Relaxed crystal structures

Fe4CoSi (P3m1), relaxed in r2SCAN:
{"group": "P3m1", "cell": {"a": 3.969, "c": 4.944}, "sites": [["Si", "1a", 0, 0, 0], ["Co", "1b", "1/3", "2/3", 0.1725], ["Fe", "1c", "2/3", "1/3", 0.3271], ["Fe", "1a", 0, 0, 0.5019], ["Fe", "1b", "1/3", "2/3", 0.6775], ["Fe", "1c", "2/3", "1/3", 0.8284]]}

FeCoGe4 (I422), relaxed in r2SCAN:
{"group": "I422", "cell": {"a": 5.893, "c": 4.914}, "sites": [["Ge", "8j", 0.3444, 0.8444, 0.25], ["Fe", "2a", 0, 0, 0], ["Co", "2b", 0, 0, 0.5]]}

FeCoGa4 (I4/mmm), relaxed in r2SCAN:
{"group": "I4/mmm", "cell": {"a": 5.83, "c": 5.326}, "sites": [["Fe", "2a", 0, 0, 0], ["Co", "2b", 0, 0, 0.5], ["Ga", "8f", 0.25, 0.25, 0.25]]}

FeCoGe4 (P4/nmm), relaxed in r2SCAN:
{"group": "P4/nmm", "origin": 2, "cell": {"a": 5.805, "c": 5.632}, "sites": [["Fe", "2c", 0.25, 0.25, 0.202], ["Co", "2c", 0.25, 0.25, 0.6999], ["Ge", "4d", 0, 0, 0], ["Ge", "4e", 0, 0, 0.5]]}

VCoSn4 (I422), relaxed in r2SCAN:
{"group": "I422", "cell": {"a": 6.593, "c": 5.455}, "sites": [["V", "2a", 0, 0, 0], ["Co", "2b", 0, 0, 0.5], ["Sn", "8j", 0.3358, 0.8358, 0.25]]}
